Relaxed structures: In0.3125Al0.1875Ga0.5N/AlN on GaN(0001)

Each layer is strained to the substrate's lattice, and an alloy is one quasirandom cell.

Bulk In0.3125Al0.1875Ga0.5N, strained in its (0001) plane (3 Al, 8 Ga, 5 In and 16 N atoms), relaxed in r2SCAN+rVV10:
32
Lattice="6.364 0 0 -3.182 5.5114 0 0 0 10.8219" pbc="T T T"
N 1.709 0.831 0.632
N 3.221 3.671 0.65
N -0.021 3.789 0.7
N 4.688 0.866 0.8
Al -1.587 4.594 1.319
In 0.044 1.828 1.438
Ga 3.175 1.837 1.398
Ga 1.607 4.574 1.39
N -1.609 4.6 3.244
N 3.166 1.835 3.335
N 1.598 4.587 3.351
N -0.003 1.816 3.544
Ga -0.022 3.699 3.986
Ga 3.191 3.664 3.994
Ga 1.617 0.893 4.05
Ga 4.731 0.91 4.056
N 3.193 3.533 5.925
N -0.023 3.712 5.872
N 1.725 0.965 5.978
N 4.632 0.983 6.004
Al 3.165 1.855 6.694
In 0.01 1.852 6.751
In -1.611 4.586 6.838
In 1.601 4.57 6.788
N 3.086 1.958 8.643
N 0.096 1.907 8.892
N 1.631 4.468 8.913
N -1.63 4.57 8.975
Ga 1.629 0.942 9.508
In 4.722 0.946 9.532
Al 3.173 3.648 9.537
Ga 0.011 3.692 9.589

A superlattice of the two layers (28 Al, 14 Ga, 6 In and 48 N atoms), relaxed in r2SCAN:
96
Lattice="6.364 0 0 -3.182 5.5114 0 0 0 30.9101" pbc="T T T"
N 1.678 0.82 0.673
N 4.681 0.859 0.652
N 3.216 3.691 0.73
N -0.035 3.789 0.689
Ga 3.18 1.821 1.347
Al -1.585 4.596 1.349
In 0 1.824 1.409
Ga 1.585 4.594 1.364
N 3.181 1.828 3.317
N -1.6 4.598 3.277
N 1.595 4.6 3.35
N -0.005 1.818 3.536
Ga 1.623 0.901 4.027
Ga -0.013 3.698 3.981
Ga 3.189 3.66 3.968
Ga 4.734 0.914 4.053
N 3.193 3.531 5.925
N -0.015 3.709 5.882
N 1.73 0.972 5.979
N 4.634 0.986 6.02
In 0.015 1.849 6.747
Al 3.166 1.859 6.691
In -1.61 4.589 6.818
In 1.608 4.571 6.782
N 3.086 1.962 8.663
N 0.097 1.908 8.913
N 1.633 4.472 8.929
N -1.631 4.575 8.982
Ga 1.631 0.943 9.511
In 4.722 0.948 9.535
Al 3.175 3.653 9.538
Ga 0.009 3.698 9.58
N 1.712 0.836 11.483
N 3.225 3.677 11.498
N -0.022 3.801 11.53
N 4.687 0.872 11.648
Ga 3.176 1.846 12.236
Al -1.582 4.599 12.151
Ga 1.603 4.575 12.21
In 0.046 1.845 12.251
N -1.596 4.596 14.099
N 3.169 1.842 14.205
N 1.593 4.58 14.191
N 0.003 1.837 14.372
Ga 3.192 3.682 14.835
Ga 1.604 0.894 14.874
Ga 4.753 0.904 14.861
Ga -0.013 3.7 14.859
N 1.601 0.905 16.836
N 4.761 0.91 16.83
N -0.006 3.688 16.828
N 3.187 3.676 16.812
Al -0.002 1.836 17.366
Al 3.183 1.836 17.389
Al -1.592 4.59 17.402
Al 1.591 4.592 17.389
N 0 1.836 19.267
N 3.182 1.839 19.281
N -1.593 4.589 19.289
N 1.593 4.589 19.281
Al 1.589 0.918 19.85
Al 4.774 0.917 19.848
Al 0.001 3.67 19.851
Al 3.181 3.672 19.859
N 1.59 0.917 21.742
N 4.774 0.916 21.741
N 0.001 3.671 21.743
N 3.182 3.671 21.748
Al 0 1.834 22.317
Al 3.182 1.833 22.316
Al -1.59 4.591 22.314
Al 1.59 4.591 22.316
N 0 1.834 24.207
N 3.183 1.832 24.207
N -1.589 4.591 24.206
N 1.59 4.591 24.207
Al 1.59 0.916 24.781
Al 4.774 0.916 24.784
Al 0 3.67 24.78
Al 3.182 3.671 24.773
N 1.589 0.916 26.674
N 4.775 0.915 26.678
N 0.001 3.668 26.672
N 3.182 3.67 26.661
Al 3.181 1.839 27.241
Al -1.594 4.586 27.238
Al 1.594 4.584 27.241
Al 0.002 1.835 27.258
N 3.18 1.842 29.13
N -1.596 4.583 29.124
N 1.597 4.58 29.131
N 0.002 1.835 29.161
Al 1.606 0.901 29.703
Al 4.758 0.905 29.693
Al -0.002 3.689 29.712
Al 3.185 3.672 29.724

A superlattice of the two layers (28 Al, 12 Ga, 8 In and 48 N atoms), relaxed in r2SCAN:
96
Lattice="6.364 0 0 -3.182 5.5114 0 0 0 30.9101" pbc="T T T"
N 3.183 1.834 0.647
N -0.003 1.822 0.681
N -1.603 4.602 0.667
N 1.601 4.605 0.678
Ga 1.606 0.925 1.317
Ga 4.755 0.929 1.333
Ga -0.004 3.677 1.266
Ga 3.184 3.659 1.304
N 3.191 3.53 3.237
N -0.009 3.68 3.161
N 1.72 0.981 3.26
N 4.645 0.992 3.295
Al 3.167 1.853 3.967
In 0.015 1.843 4.059
In -1.598 4.588 4.076
In 1.6 4.574 4.05
N 3.085 1.948 5.925
N 0.098 1.899 6.201
N 1.631 4.46 6.188
N -1.628 4.564 6.236
Ga 1.635 0.928 6.768
In 4.718 0.934 6.789
Al 3.176 3.644 6.786
Ga 0.008 3.693 6.844
N 1.716 0.821 8.723
N 3.226 3.668 8.734
N -0.02 3.791 8.79
N 4.688 0.86 8.889
Al -1.586 4.59 9.392
In 0.048 1.825 9.483
Ga 3.176 1.837 9.459
Ga 1.611 4.568 9.451
N -1.611 4.596 11.33
N 3.166 1.834 11.404
N 1.602 4.58 11.424
N 0 1.813 11.602
Ga -0.017 3.691 12.03
Ga 1.618 0.898 12.097
Ga 4.734 0.907 12.086
Ga 3.189 3.655 12.053
N -0.016 3.703 13.924
N 1.726 0.98 14.038
N 4.627 0.985 14.032
N 3.183 3.522 14.006
In -0.007 1.842 14.78
Al 3.178 1.838 14.751
In -1.609 4.591 14.842
In 1.594 4.589 14.818
N 3.178 1.844 16.74
N -0.004 1.845 16.953
N -1.594 4.594 16.987
N 1.585 4.593 16.973
Al 1.604 0.937 17.455
Al 4.752 0.935 17.451
Al -0.002 3.673 17.508
Al 3.176 3.654 17.466
N 1.601 0.931 19.343
N 4.757 0.93 19.341
N 3.178 3.66 19.35
N -0.003 3.676 19.378
Al -0.003 1.837 19.909
Al 3.179 1.839 19.936
Al -1.596 4.597 19.907
Al 1.589 4.597 19.908
N -0.003 1.835 21.793
N 3.18 1.838 21.81
N -1.597 4.597 21.791
N 1.592 4.598 21.792
Al 1.586 0.919 22.364
Al 4.773 0.919 22.365
Al -0.003 3.677 22.352
Al 3.18 3.679 22.363
N 1.588 0.919 24.244
N 4.772 0.919 24.244
N -0.002 3.676 24.235
N 3.18 3.677 24.243
Al -0.002 1.84 24.806
Al 3.18 1.839 24.805
Al -1.591 4.593 24.807
Al 1.588 4.593 24.806
N -0.001 1.84 26.686
N 3.18 1.838 26.686
N -1.591 4.593 26.688
N 1.588 4.593 26.687
Al 1.588 0.92 27.248
Al 4.773 0.919 27.247
Al 3.18 3.676 27.249
Al -0.001 3.674 27.259
N 1.588 0.92 29.127
N 4.773 0.919 29.126
N 0 3.674 29.144
N 3.18 3.676 29.129
Al -0.002 1.83 29.702
Al 3.182 1.836 29.682
Al -1.598 4.598 29.694
Al 1.595 4.599 29.7
